Relaxed structures from a DFT study of these cases:
- the reaction Zr(hfac)2* + F* + Hhfac(g) → Zr(hfac)3* + HF(g) at a top Zr atom (originally bonded to 6 F) on β-ZrF4(-111)
- the reaction Zr(hfac)3* + F* → Zr vacancy + ZrF(hfac)3(g) at a top Zr atom (originally bonded to 6 F) on β-ZrF4(-111)
- the reaction Zr* + 4 F* → Zr vacancy + ZrF4(g) at a top Zr atom (originally bonded to 6 F) on β-ZrF4(-111)
- the reaction Zr* + 4 F* + 3 Hhfac(g) → Zr vacancy + ZrF(hfac)3(g) + 3 HF(g) at a top Zr atom (originally bonded to 6 F) on β-ZrF4(-111)
- the etch reaction ZrF4(s) + 3 Hhfac(g) → ZrF(hfac)3(g) + 3 HF(g) of bulk ZrF4 (C2/c)
- a top Zr atom (originally bonded to 6 F) carrying 2 hfac (the surface has 2 F fewer) on β-ZrF4(-111)
- a top Zr atom (originally bonded to 6 F) carrying 3 hfac (the surface has 3 F fewer) on β-ZrF4(-111)

They can include metastable forms and reference structures, such as a clean host or a free molecule. Learned potentials proposed many of the starting structures, and made any amorphous part.

A slab (C15F123H3O6Zr27), relaxed in r2SCAN+rVV10 with the first 40 atoms held:
174
Lattice="12.5928 0 0 -5.6259 14.2797 0 0 0 30" pbc="T T F"
F 6.562 5.092 6
F 6.148 13.282 6.018
F -0.37 8.184 6.238
F 1.135 10.67 6.421
F 6.27 8.835 6.526
F -0.159 4.394 6.559
F 0.443 13.901 6.705
F 3.51 0.959 6.776
F 0.489 1.557 6.794
F 4.364 11.042 6.801
F -3.847 11.376 6.829
F 8.179 2.036 6.931
F 2.119 6.652 6.933
F -2.265 6.295 7.135
F 5.268 2.695 7.272
Zr 12.093 0.12 7.498
Zr 0.02 9.569 7.461
F -1.667 10.677 7.642
F 10.385 1.208 7.726
Zr 5.885 4.556 7.659
F 4.163 5.598 7.713
Zr 5.387 9.849 7.846
Zr 4.942 0.502 7.925
Zr -1.109 5.087 8.024
F 9.955 3.728 8.215
F 3.912 8.376 8.154
F -2.123 13.208 8.306
F -4.617 13.315 8.34
F 6.993 10.913 8.529
F 7.528 3.866 8.616
F 1.436 8.527 8.563
Zr -3.421 11.593 8.655
F 5.202 13.104 8.728
Zr 8.681 2.07 8.759
F 0.542 6.084 8.799
Zr 2.582 6.747 8.757
F -1.248 8.412 8.835
F 6.688 1.378 8.873
F 6.454 6.139 8.859
F 0.396 10.797 9.154
F 6.254 8.571 9.332
F -3.416 9.615 9.383
F 8.821 0.099 9.459
F -0.065 1.009 9.465
F 3.898 1.636 9.534
F -0.355 3.674 9.488
F 4.986 4.043 9.546
F 4.42 10.843 9.544
F 0.033 13.454 9.499
F 2.621 4.764 9.665
F -1.938 6.069 9.789
F 4.331 6.799 10.074
F 8.299 7.285 10.101
F 10.346 2.091 10.179
F -1.762 11.544 10.167
F 2.167 12.166 10.157
Zr -2.426 8.022 10.4
Zr 4.094 12.698 10.396
F -4.258 12.051 10.622
Zr 6.26 7.096 10.729
F 7.966 2.573 10.802
Zr 3.642 3.222 10.827
F 1.879 7.244 10.8
Zr 0.155 11.925 10.845
F 1.609 2.725 10.931
Zr -0.404 2.269 10.991
F 6.037 12.879 11.043
F 6.977 5.146 11.237
F -0.501 7.915 11.155
F 0.945 9.907 11.373
F 5.61 2.912 11.523
F 5.683 8.949 11.592
F -2.557 9.373 11.824
F -0.576 13.622 11.928
F 3.765 14.088 11.898
F 0.344 0.594 11.973
F 4.096 11.36 11.993
F -0.495 4.059 12.072
F 9.432 4.19 12.068
F -2.654 6.765 12.109
F 3.518 4.659 12.181
F 3.199 8.949 12.189
F 3.526 1.76 12.28
F 5.11 6.603 12.413
F 7.487 7.4 12.408
F -3.13 13.666 12.377
Zr 7.317 3.544 12.501
Zr 1.126 8.201 12.47
F -0.868 11.193 12.466
F 1.516 12.093 12.478
Zr -4.981 12.78 12.465
F 10.905 1.904 12.579
F 6.422 11.087 12.981
F -0.135 6.402 13.061
F -3.722 11.219 13.099
Zr -1.813 5.242 13.229
Zr 4.818 9.735 13.254
F 8.406 2.08 13.445
F 2.338 6.779 13.435
F 5.617 13.359 13.444
F 5.714 1.451 13.563
F 5.773 4.236 13.607
F -0.669 8.82 13.557
Zr 4.198 0.199 13.678
F 8.066 5.168 13.779
Zr 10.005 0.604 13.921
F 1.646 9.642 13.926
Zr -2.04 10.396 13.981
Zr 4.112 5.786 14.149
F -3.423 8.79 14.107
F 6.553 8.897 14.224
F 4.214 8.212 14.34
F -1.963 12.54 14.283
F 3.024 13.387 14.3
F -4.712 13.271 14.384
F 0.404 13.323 14.361
F 2.392 0.959 14.514
F 10.657 3.835 14.497
Zr 7.878 7.244 14.491
F 3.702 10.933 14.494
Zr 1.645 11.733 14.542
F 3.343 4.106 14.635
F 9.944 6.458 14.65
F 11.914 1.009 14.762
F 6.046 6.383 14.855
F -0.174 10.897 14.959
F 0.488 5.171 15.152
F 9.582 1.114 15.69
O 4.461 0.508 15.767
F -2.504 10.398 15.82
O 0.936 2.659 15.9
F 3.625 6.287 15.908
Zr 0.937 0.461 16.026
F 8.004 7.482 16.346
F 7.093 0.891 16.37
F 5.83 10.588 16.448
F 1.856 12.017 16.399
C 0.5 4.901 16.475
O -3.33 13.183 16.536
O 6.642 13.044 16.55
C 1.156 3.544 16.758
C -0.665 14.255 16.796
F -0.774 4.851 16.886
F 1.096 5.913 17.094
C 6.191 0.719 17.335
C -2.476 12.732 17.334
C 5.7 12.786 17.345
O 12.088 1.192 17.482
C 5.354 11.291 17.483
C -1.16 13.164 17.492
F 4.036 11.097 17.555
O 2.104 1.069 17.721
F 5.805 1.935 17.76
F -4.057 11.052 17.919
C 1.826 3.401 17.974
C 11.078 0.749 18.096
F 9.948 2.816 18.113
C 5.011 13.712 18.116
H -0.572 12.745 18.293
F 6.776 0.088 18.358
C 2.253 2.151 18.366
C -3.009 11.726 18.371
H 1.996 4.26 18.603
F 5.901 10.809 18.605
H 4.16 13.42 18.711
F -2.072 10.866 18.772
C 10.347 1.824 18.91
F 9.279 1.336 19.547
F -3.413 12.434 19.451
F 3.855 1.041 19.719
C 2.897 1.97 19.746
F 11.185 2.335 19.826
F 3.422 3.107 20.207
F 1.951 1.564 20.609

A slab (C15F123H3O6Zr27), relaxed in r2SCAN+rVV10 with the first 40 atoms held:
174
Lattice="12.5928 0 0 -5.6259 14.2797 0 0 0 30" pbc="T T F"
F 6.562 5.092 6
F 6.148 13.282 6.018
F -0.37 8.184 6.238
F 1.135 10.67 6.421
F 6.27 8.835 6.526
F -0.159 4.394 6.559
F 0.443 13.901 6.705
F 3.51 0.959 6.776
F 0.489 1.557 6.794
F 4.364 11.042 6.801
F -3.847 11.376 6.829
F 8.179 2.036 6.931
F 2.119 6.652 6.933
F -2.265 6.295 7.135
F 5.268 2.695 7.272
Zr 12.093 0.12 7.498
Zr 0.02 9.569 7.461
F -1.667 10.677 7.642
F 10.385 1.208 7.726
Zr 5.885 4.556 7.659
F 4.163 5.598 7.713
Zr 5.387 9.849 7.846
Zr 4.942 0.502 7.925
Zr -1.109 5.087 8.024
F 9.955 3.728 8.215
F 3.912 8.376 8.154
F -2.123 13.208 8.306
F -4.617 13.315 8.34
F 6.993 10.913 8.529
F 7.528 3.866 8.616
F 1.436 8.527 8.563
Zr -3.421 11.593 8.655
F 5.202 13.104 8.728
Zr 8.681 2.07 8.759
F 0.542 6.084 8.799
Zr 2.582 6.747 8.757
F -1.248 8.412 8.835
F 6.688 1.378 8.873
F 6.454 6.139 8.859
F 0.396 10.797 9.154
F 6.252 8.569 9.333
F -3.417 9.615 9.382
F 8.822 0.101 9.461
F -0.069 1.006 9.466
F 3.897 1.638 9.533
F -0.354 3.672 9.486
F 4.978 4.049 9.538
F 4.422 10.844 9.545
F 0.036 13.451 9.494
F 2.614 4.763 9.662
F -1.936 6.069 9.79
F 4.331 6.796 10.075
F 8.299 7.282 10.101
F 10.342 2.095 10.18
F -1.761 11.544 10.166
F 2.17 12.166 10.159
Zr -2.426 8.022 10.401
Zr 4.097 12.699 10.397
F -4.257 12.049 10.623
Zr 6.261 7.091 10.731
F 7.96 2.564 10.813
Zr 3.637 3.23 10.82
F 1.879 7.245 10.801
Zr 0.157 11.923 10.842
F 1.608 2.723 10.929
Zr -0.406 2.269 10.99
F 6.04 12.881 11.045
F 6.975 5.14 11.248
F -0.502 7.923 11.156
F 0.948 9.91 11.373
F 5.601 2.929 11.51
F 5.684 8.945 11.593
F -2.563 9.371 11.826
F -0.57 13.624 11.92
F 3.776 14.09 11.9
F 0.345 0.596 11.973
F 4.099 11.361 11.995
F -0.492 4.06 12.068
F 9.43 4.187 12.074
F -2.653 6.763 12.109
F 3.51 4.663 12.178
F 3.199 8.951 12.192
F 3.531 1.768 12.279
F 5.11 6.601 12.413
F 7.49 7.399 12.409
F -3.125 13.673 12.364
Zr 7.306 3.527 12.513
Zr 1.126 8.204 12.471
F -0.87 11.192 12.463
F 1.513 12.096 12.478
Zr -4.974 12.784 12.465
F 10.909 1.905 12.581
F 6.427 11.088 12.978
F -0.137 6.405 13.056
F -3.716 11.224 13.1
Zr -1.813 5.237 13.226
Zr 4.822 9.737 13.254
F 2.336 6.783 13.439
F 5.753 1.456 13.51
F 8.422 2.083 13.464
F 5.626 13.359 13.451
F 5.759 4.231 13.614
F -0.67 8.825 13.561
Zr 4.211 0.216 13.658
F 8.054 5.158 13.784
Zr 10.015 0.603 13.928
F 1.643 9.648 13.926
Zr -2.038 10.403 13.985
Zr 4.11 5.787 14.149
F -3.416 8.791 14.12
F 6.558 8.897 14.222
F 4.216 8.213 14.34
F -1.95 12.563 14.268
F 3.028 13.386 14.29
F -4.696 13.274 14.383
F 0.415 13.338 14.367
F 2.39 0.971 14.491
F 10.661 3.831 14.498
Zr 7.879 7.241 14.49
F 3.703 10.933 14.492
Zr 1.649 11.739 14.542
F 3.331 4.109 14.632
F 9.939 6.451 14.647
F 11.931 1.017 14.758
F 6.045 6.383 14.854
F -0.175 10.909 14.961
F 0.47 5.182 15.152
O 4.469 0.578 15.728
F 9.605 1.067 15.712
F -2.517 10.435 15.819
O 0.948 2.676 15.894
F 3.625 6.286 15.909
Zr 0.96 0.479 16.017
F 7.051 1.113 16.25
F 8.002 7.476 16.346
F 5.861 10.61 16.412
F 1.871 12.017 16.398
C 0.488 4.912 16.474
O -3.277 13.218 16.535
O 6.684 13.056 16.553
C 5 0.067 16.754
C 1.155 3.561 16.756
F -0.784 4.852 16.89
F 1.079 5.929 17.091
C 6.224 0.843 17.258
C -2.405 12.798 17.329
C 5.752 12.788 17.355
O 12.105 1.204 17.477
F 4.081 11.105 17.547
C 5.4 11.292 17.467
C -1.094 13.259 17.47
O 2.118 1.093 17.719
F 5.807 2.014 17.773
C 1.817 3.422 17.976
F -3.984 11.144 17.992
C 11.121 0.746 18.119
F 9.885 2.751 18.144
C 5.072 13.703 18.148
F 6.903 0.191 18.207
H -0.49 12.859 18.269
C 2.25 2.174 18.369
C -2.894 11.788 18.385
H 1.973 4.28 18.609
F 5.955 10.78 18.572
F -1.952 10.902 18.71
H 4.237 13.399 18.759
C 10.39 1.811 18.946
F -3.209 12.486 19.5
F 3.868 1.094 19.728
F 9.394 1.294 19.671
C 2.879 1.99 19.755
F 11.257 2.4 19.784
F 3.358 3.136 20.246
F 1.934 1.537 20.595

A slab (C15F123H3O6Zr27), relaxed in r2SCAN+rVV10 with the first 40 atoms held:
174
Lattice="12.5928 0 0 -5.6259 14.2797 0 0 0 30" pbc="T T F"
F 6.562 5.092 6
F 6.148 13.282 6.018
F -0.37 8.184 6.238
F 1.135 10.67 6.421
F 6.27 8.835 6.526
F -0.159 4.394 6.559
F 0.443 13.901 6.705
F 3.51 0.959 6.776
F 0.489 1.557 6.794
F 4.364 11.042 6.801
F -3.847 11.376 6.829
F 8.179 2.036 6.931
F 2.119 6.652 6.933
F -2.265 6.295 7.135
F 5.268 2.695 7.272
Zr 12.093 0.12 7.498
Zr 0.02 9.569 7.461
F -1.667 10.677 7.642
F 10.385 1.208 7.726
Zr 5.885 4.556 7.659
F 4.163 5.598 7.713
Zr 5.387 9.849 7.846
Zr 4.942 0.502 7.925
Zr -1.109 5.087 8.024
F 9.955 3.728 8.215
F 3.912 8.376 8.154
F -2.123 13.208 8.306
F -4.617 13.315 8.34
F 6.993 10.913 8.529
F 7.528 3.866 8.616
F 1.436 8.527 8.563
Zr -3.421 11.593 8.655
F 5.202 13.104 8.728
Zr 8.681 2.07 8.759
F 0.542 6.084 8.799
Zr 2.582 6.747 8.757
F -1.248 8.412 8.835
F 6.688 1.378 8.873
F 6.454 6.139 8.859
F 0.396 10.797 9.154
F 6.234 8.538 9.339
F -0.329 3.623 9.423
F -3.415 9.615 9.392
F 8.833 0.115 9.487
F -0.098 0.971 9.473
F 3.876 1.627 9.516
F 4.921 4.066 9.475
F 4.425 10.849 9.542
F 0.043 13.446 9.482
F 2.559 4.745 9.605
F -1.925 6.069 9.798
F 4.328 6.762 10.083
F 8.309 7.265 10.124
F 10.327 2.122 10.182
F -1.755 11.551 10.155
F 2.182 12.177 10.168
Zr -2.422 8.027 10.409
Zr 4.119 12.703 10.409
F -4.247 12.056 10.647
Zr 6.263 7.038 10.748
Zr 3.596 3.255 10.759
F 1.888 7.259 10.792
Zr 0.162 11.926 10.833
F 7.949 2.568 10.901
F 1.611 2.666 10.921
Zr -0.411 2.264 10.97
F 6.057 12.874 11.071
F -0.482 7.932 11.159
F 6.875 5.086 11.326
F 5.532 2.96 11.39
F 0.931 9.944 11.369
F 5.741 8.925 11.602
F -2.566 9.387 11.84
F -0.422 4.11 11.942
F -0.506 13.693 11.901
F 3.832 14.094 11.925
F 0.338 0.596 11.971
F 4.126 11.359 11.982
F 3.473 4.723 12.066
F -2.564 6.821 12.125
F 9.499 4.223 12.203
F 3.209 8.973 12.167
F 3.607 1.799 12.28
F -3.097 13.694 12.331
F 5.081 6.649 12.445
F 7.52 7.324 12.425
Zr 1.147 8.236 12.459
F -0.922 11.253 12.454
F 1.497 12.108 12.476
Zr -4.954 12.81 12.516
F 10.931 1.974 12.582
Zr 7.134 3.352 12.624
F 6.456 11.088 13.008
F -0.046 6.432 13.124
F -3.685 11.253 13.133
Zr -1.7 5.24 13.174
Zr 4.848 9.722 13.236
F 6.078 1.637 13.309
F 2.354 6.845 13.412
F 8.563 2.1 13.546
F 5.673 13.355 13.491
Zr 4.254 0.259 13.586
F 5.49 4.181 13.632
F -0.661 8.831 13.561
F 7.811 4.967 13.849
Zr 10.097 0.622 13.95
F 1.633 9.688 13.908
Zr -2.044 10.371 13.971
Zr 4.043 5.759 14.119
F -3.374 8.714 14.183
F 6.573 8.858 14.222
F 2.422 1.005 14.337
F -1.907 12.726 14.26
F 3.06 13.42 14.337
F 4.2 8.263 14.368
F 3.7 10.943 14.422
F 0.487 13.435 14.369
F 2.956 4.216 14.454
Zr 7.823 7.145 14.496
Zr 1.679 11.77 14.542
F -4.664 13.291 14.453
F 12.113 1.13 14.576
F -1.31 4.037 14.591
F 9.783 6.26 14.578
F 5.976 6.364 14.884
F -0.203 10.98 14.893
O 4.681 0.905 15.524
F 9.804 1.048 15.76
F -2.592 10.595 15.767
F 3.553 6.253 15.884
Zr 1.061 0.756 15.98
F 6.958 2.043 16.035
F 7.994 7.397 16.349
F 1.865 11.755 16.417
O 2.436 2.299 16.484
O -3.07 13.652 16.545
C 5.226 0.511 16.591
F 4.578 12.083 16.552
O -0.219 2.37 16.669
O 6.516 13.726 16.711
F 4.687 3.802 16.798
C 6.594 1.135 16.938
F 7.52 0.168 16.974
F -1.222 5.527 17.103
C 2.375 3.357 17.171
C -0.015 3.488 17.205
F 10.206 3.698 17.203
C -2.185 13.309 17.363
C 1.225 4.044 17.516
C -0.896 13.832 17.464
C -1.27 4.283 17.609
C 3.73 3.795 17.738
C 4.889 12.401 17.805
C 6.003 13.453 17.834
H 1.286 4.989 18.034
F 6.567 1.718 18.141
F -3.787 11.733 18.13
O 1.25 0.872 18.202
F 3.694 4.981 18.33
H -0.268 13.505 18.282
F 5.295 11.287 18.433
C -2.599 12.255 18.411
F 3.794 12.85 18.427
F -1.696 11.28 18.507
F 4.084 2.879 18.662
F -1.31 4.392 18.949
C 6.369 13.964 19.067
C 0.519 0.508 19.155
F -2.687 12.854 19.62
H 5.831 13.67 19.955
C 0.917 1.099 20.515
F 2.238 1.196 20.635
F 0.395 2.337 20.604
F 0.445 0.376 21.537

A slab (C15F123H3O6Zr27), relaxed in r2SCAN+rVV10 with the first 40 atoms held:
174
Lattice="12.5928 0 0 -5.6259 14.2797 0 0 0 30" pbc="T T F"
F 6.562 5.092 6
F 6.148 13.282 6.018
F -0.37 8.184 6.238
F 1.135 10.67 6.421
F 6.27 8.835 6.526
F -0.159 4.394 6.559
F 0.443 13.901 6.705
F 3.51 0.959 6.776
F 0.489 1.557 6.794
F 4.364 11.042 6.801
F -3.847 11.376 6.829
F 8.179 2.036 6.931
F 2.119 6.652 6.933
F -2.265 6.295 7.135
F 5.268 2.695 7.272
Zr 12.093 0.12 7.498
Zr 0.02 9.569 7.461
F -1.667 10.677 7.642
F 10.385 1.208 7.726
Zr 5.885 4.556 7.659
F 4.163 5.598 7.713
Zr 5.387 9.849 7.846
Zr 4.942 0.502 7.925
Zr -1.109 5.087 8.024
F 9.955 3.728 8.215
F 3.912 8.376 8.154
F -2.123 13.208 8.306
F -4.617 13.315 8.34
F 6.993 10.913 8.529
F 7.528 3.866 8.616
F 1.436 8.527 8.563
Zr -3.421 11.593 8.655
F 5.202 13.104 8.728
Zr 8.681 2.07 8.759
F 0.542 6.084 8.799
Zr 2.582 6.747 8.757
F -1.248 8.412 8.835
F 6.688 1.378 8.873
F 6.454 6.139 8.859
F 0.396 10.797 9.154
F 6.228 8.542 9.347
F -0.327 3.622 9.42
F -3.415 9.615 9.393
F 8.834 0.114 9.491
F -0.097 0.971 9.471
F 3.877 1.627 9.518
F 4.92 4.067 9.476
F 4.428 10.849 9.549
F 0.045 13.445 9.479
F 2.56 4.748 9.608
F -1.927 6.067 9.798
F 4.327 6.761 10.083
F 8.306 7.269 10.127
F -1.756 11.551 10.145
F 10.328 2.122 10.179
F 2.183 12.176 10.175
Zr -2.421 8.024 10.407
Zr 4.12 12.703 10.413
F -4.246 12.06 10.644
Zr 3.597 3.256 10.76
Zr 6.26 7.039 10.752
F 1.892 7.259 10.795
Zr 0.16 11.927 10.83
F 7.949 2.567 10.895
F 1.612 2.665 10.916
Zr -0.41 2.264 10.966
F 6.055 12.873 11.073
F -0.48 7.924 11.158
F 6.876 5.087 11.324
F 5.533 2.961 11.39
F 0.925 9.941 11.372
F 5.737 8.923 11.617
F -2.564 9.385 11.84
F -0.423 4.11 11.938
F -0.498 13.698 11.898
F 3.829 14.09 11.931
F 0.341 0.597 11.966
F 4.12 11.363 12
F 3.463 4.715 12.076
F -2.568 6.822 12.124
F 9.496 4.225 12.191
F 3.214 8.973 12.175
F 3.606 1.805 12.283
F -3.09 13.703 12.327
F 5.077 6.641 12.447
F 7.517 7.321 12.429
F -0.942 11.261 12.437
Zr 1.153 8.234 12.46
F 1.485 12.098 12.479
Zr -4.947 12.813 12.512
F 10.931 1.971 12.576
Zr 7.138 3.353 12.621
F 6.46 11.09 13.01
F -0.045 6.424 13.124
F -3.68 11.256 13.127
Zr -1.704 5.238 13.169
F 6.08 1.638 13.307
Zr 4.849 9.731 13.253
F 2.357 6.842 13.422
F 8.563 2.099 13.535
F 5.681 13.357 13.496
Zr 4.262 0.263 13.584
F 5.494 4.179 13.632
F -0.651 8.825 13.552
F 7.815 4.966 13.848
F 1.649 9.69 13.91
Zr 10.102 0.626 13.951
Zr -2.042 10.362 13.955
Zr 4.045 5.75 14.125
F -3.372 8.709 14.176
F 6.577 8.859 14.227
F -1.906 12.743 14.266
F 2.431 1.023 14.355
F 4.201 8.27 14.379
F -4.635 13.302 14.435
F 0.498 13.438 14.367
F 3.067 13.421 14.354
F 2.971 4.2 14.475
Zr 7.825 7.145 14.498
F 3.72 10.956 14.471
Zr 1.687 11.77 14.545
F 12.122 1.131 14.567
F -1.333 4.018 14.575
F 9.785 6.26 14.577
F -0.209 10.98 14.846
F 5.978 6.363 14.882
O 4.689 0.902 15.525
F 9.81 1.092 15.748
F -2.578 10.586 15.754
F 3.571 6.241 15.895
Zr 1.063 0.762 15.974
F 6.981 2.011 16.034
F 7.997 7.403 16.351
F 1.75 11.692 16.426
C 5.24 0.486 16.579
O 2.477 2.253 16.558
O -0.177 2.413 16.622
O -3.09 13.639 16.591
O 6.558 13.662 16.621
F 5.776 11.035 16.711
F 4.728 3.765 16.836
F 7.538 0.122 16.948
C 6.616 1.095 16.927
F 4.144 12.456 16.872
F -1.157 5.552 17.028
C 2.422 3.324 17.224
C 0.037 3.511 17.196
F 10.259 3.737 17.208
C -2.166 13.266 17.351
C -0.876 13.792 17.437
C 1.278 4.035 17.544
C 5.223 11.975 17.496
C -1.21 4.327 17.582
C 6.207 13.121 17.712
C 3.779 3.762 17.784
F 6.599 1.663 18.138
H 1.348 4.978 18.064
F -3.669 11.563 18.065
O 1.135 0.855 18.211
H -0.231 13.435 18.228
F 3.746 4.955 18.367
C -2.527 12.164 18.37
F -1.562 11.253 18.476
F 4.837 11.397 18.633
F 4.141 2.855 18.712
F -1.238 4.49 18.917
C 6.595 13.485 18.985
C 0.549 0.244 19.134
F -2.68 12.745 19.586
H 6.199 12.973 19.846
C 0.88 0.769 20.538
F 2.169 1.081 20.645
F 0.16 1.884 20.754
F -5.052 14.164 21.492

A slab (C15F123H3O6Zr27), relaxed in r2SCAN+rVV10 with the first 40 atoms held:
174
Lattice="12.5928 0 0 -5.6259 14.2797 0 0 0 30" pbc="T T F"
F 6.562 5.092 6
F 6.148 13.282 6.018
F -0.37 8.184 6.238
F 1.135 10.67 6.421
F 6.27 8.835 6.526
F -0.159 4.394 6.559
F 0.443 13.901 6.705
F 3.51 0.959 6.776
F 0.489 1.557 6.794
F 4.364 11.042 6.801
F -3.847 11.376 6.829
F 8.179 2.036 6.931
F 2.119 6.652 6.933
F -2.265 6.295 7.135
F 5.268 2.695 7.272
Zr 12.093 0.12 7.498
Zr 0.02 9.569 7.461
F -1.667 10.677 7.642
F 10.385 1.208 7.726
Zr 5.885 4.556 7.659
F 4.163 5.598 7.713
Zr 5.387 9.849 7.846
Zr 4.942 0.502 7.925
Zr -1.109 5.087 8.024
F 9.955 3.728 8.215
F 3.912 8.376 8.154
F -2.123 13.208 8.306
F -4.617 13.315 8.34
F 6.993 10.913 8.529
F 7.528 3.866 8.616
F 1.436 8.527 8.563
Zr -3.421 11.593 8.655
F 5.202 13.104 8.728
Zr 8.681 2.07 8.759
F 0.542 6.084 8.799
Zr 2.582 6.747 8.757
F -1.248 8.412 8.835
F 6.688 1.378 8.873
F 6.454 6.139 8.859
F 0.396 10.797 9.154
F -0.218 3.586 9.292
F 4.74 3.966 9.402
F 6.234 8.576 9.358
F -3.42 9.612 9.393
F 8.835 0.103 9.475
F -0.318 0.822 9.523
F 4.401 10.83 9.529
F 0.072 13.397 9.453
F 4.135 1.492 9.651
F 2.482 4.8 9.686
F -1.954 6.093 9.787
F 1.781 2.117 9.86
F 4.317 6.78 10.095
F 8.284 7.293 10.132
F 10.385 2.221 10.237
F -1.753 11.534 10.174
F 2.169 12.148 10.196
Zr -2.43 8.034 10.395
Zr 4.107 12.687 10.36
F -4.255 12.059 10.621
Zr 3.384 3.118 10.705
Zr 6.235 7.084 10.732
F 7.947 2.565 10.835
F 1.874 7.293 10.81
Zr 0.149 11.927 10.832
Zr -0.164 2.302 10.88
F 5.981 12.865 11.126
F -0.489 7.937 11.167
F 6.785 5.143 11.269
F 5.426 3.054 11.404
F 0.889 9.96 11.42
F 5.66 8.941 11.646
F -0.849 4.202 11.653
F -2.538 9.389 11.847
F 0.537 0.566 11.88
F 1.425 3.22 11.861
F -0.483 13.723 11.858
F 3.689 14.067 11.891
F 4.057 11.352 11.963
F 3.507 4.7 12.066
F -2.601 6.858 12.119
F 9.223 4.339 12.245
F 3.156 8.953 12.216
F 3.57 1.711 12.264
F 7.452 7.333 12.413
F -3.006 13.619 12.359
Zr 7.126 3.399 12.495
F 5.008 6.665 12.486
Zr 1.121 8.226 12.477
F -0.944 11.322 12.514
F 1.467 12.18 12.523
Zr -4.966 12.831 12.531
F 11.168 1.884 12.623
F 6.44 1.626 13.061
Zr -1.779 5.239 13.115
F -0.077 6.396 13.093
F -3.731 11.172 13.077
F 6.33 11.175 13.129
Zr 4.765 9.791 13.276
F 2.382 6.767 13.39
Zr 4.193 0.13 13.545
F 5.718 13.652 13.485
F 8.673 2.346 13.618
F 5.468 4.114 13.647
F -0.689 8.822 13.584
Zr 9.885 0.689 13.734
F 7.623 5.098 13.898
Zr 4.02 5.55 13.922
F 1.594 9.724 13.929
Zr -2.107 10.342 13.959
F 9.115 8.653 14.168
F 6.478 8.821 14.224
F 3.048 3.783 14.363
F 3.618 11.13 14.417
F -2.025 12.688 14.394
F -4.676 13.157 14.369
F 0.312 13.514 14.414
F 2.888 13.614 14.392
F 2.484 0.998 14.514
F -1.361 3.991 14.496
Zr 7.719 7.126 14.484
F 9.69 6.231 14.555
F 4.056 8.526 14.553
Zr 1.58 11.808 14.566
F 4.696 1.647 14.86
F 5.693 6.37 14.861
F -0.244 10.989 14.933
F 10.473 1.15 15.475
O 3.244 6.13 15.803
F -2.615 10.417 15.769
F -0.043 6.03 15.873
Zr 2.99 2.364 16.024
O 1.435 3.827 16.202
O 4.585 3.808 16.435
F 7.757 7.203 16.369
F 1.894 11.972 16.416
O 1.271 1.231 16.716
F 2.126 8.282 16.739
C 0.336 3.885 16.828
C 3.671 6.487 16.931
O 3.874 0.623 16.977
C -0.194 5.314 16.995
F 6.35 13.595 17.037
F -1.055 12.388 17.196
C 0.177 1.539 17.259
C -0.347 2.823 17.391
F 7.268 3.837 17.356
C 5.032 4.53 17.375
F -1.476 5.351 17.352
F 4.131 8.744 17.431
C 3.146 7.837 17.463
C 4.598 5.802 17.714
C 12.031 0.341 17.876
H 11.287 2.973 17.859
F 0.531 5.919 17.956
C 3.858 0.157 18.145
O 2.886 2.812 18.147
C 6.193 3.896 18.155
F 10.796 0.651 18.274
C -1.056 13.086 18.32
F 5.882 2.643 18.52
H 4.99 6.277 18.601
F 2.747 7.71 18.736
F 0.216 13.319 18.685
F -5.492 14.232 18.968
C 2.962 2.112 19.197
C 3.361 0.79 19.283
F 6.518 4.581 19.251
F -1.636 12.358 19.284
H 3.394 0.29 20.238
F 1.402 3.435 20.365
C 2.626 2.904 20.464
F 3.504 3.91 20.603
F 2.67 2.154 21.566
